Relaxed point defects in TiFe (Pm-3m)

Each is one defect in a periodic cell, named by the atoms that it adds and removes. Nearby atoms may have rearranged, and its site needn't be the most stable one. Unless it was free, the lattice is the bulk crystal's, which may come from another functional.

Be in place of one Fe atom (BeFe31Ti32), relaxed in r2SCAN:
64
Lattice="5.8757 -5.8757 -5.8757 5.8757 5.8757 -5.8757 5.8757 5.8757 5.8757" pbc="T T T"
Ti 8.813 0 -8.813
Fe 7.345 1.469 -7.345
Fe 10.279 1.469 -7.342
Ti 5.876 -2.938 -5.876
Ti 5.875 0.001 -5.876
Ti 8.814 0.001 -5.876
Ti 5.875 2.937 -5.876
Ti 8.814 2.937 -5.876
Ti 11.751 2.938 -5.875
Fe 4.421 -4.407 -4.407
Fe 7.345 -1.483 -4.407
Fe 4.407 1.469 -4.407
Fe 7.345 1.469 -4.407
Fe 10.283 1.469 -4.407
Fe 7.345 4.421 -4.407
Fe 10.286 4.404 -4.407
Fe 13.22 4.407 -4.407
Ti 2.937 -2.937 -2.937
Ti 5.876 -2.938 -2.938
Ti 2.938 0 -2.938
Ti 5.875 0.001 -2.937
Ti 8.814 0.001 -2.937
Ti 2.938 2.938 -2.938
Ti 5.875 2.937 -2.937
Ti 8.814 2.937 -2.937
Ti 11.751 2.938 -2.938
Ti 5.876 5.876 -2.938
Ti 8.814 5.876 -2.938
Ti 11.752 5.875 -2.937
Fe 4.407 -1.469 -1.469
Fe 7.345 -1.466 -1.466
Fe 1.469 1.469 -1.455
Fe 4.41 1.469 -1.472
Fe 7.345 1.469 -1.469
Fe 10.279 1.469 -1.472
Fe 4.407 4.407 -1.469
Fe 7.345 4.404 -1.466
Fe 10.283 4.407 -1.469
Fe 13.22 4.41 -1.472
Fe 7.345 7.345 -1.483
Fe 10.286 7.345 -1.466
Ti 0 0 0
Ti 2.938 0 0
Ti 5.876 0 0
Ti 8.813 0 0
Ti 2.938 2.938 0
Ti 5.876 2.938 0
Ti 8.813 2.938 0
Ti 5.875 5.875 0.001
Ti 8.814 5.875 0.001
Ti 8.814 8.814 0.001
Be 1.469 1.469 1.469
Fe 4.393 1.469 1.469
Fe 7.345 1.469 1.469
Fe 4.41 4.41 1.469
Fe 7.345 4.407 1.469
Fe 10.279 4.41 1.469
Fe 7.345 7.345 1.469
Fe 10.279 10.279 1.469
Ti 2.938 2.938 2.938
Ti 5.876 2.938 2.938
Ti 5.875 5.875 2.937
Fe 4.407 4.407 4.407
Fe 7.345 4.404 4.404
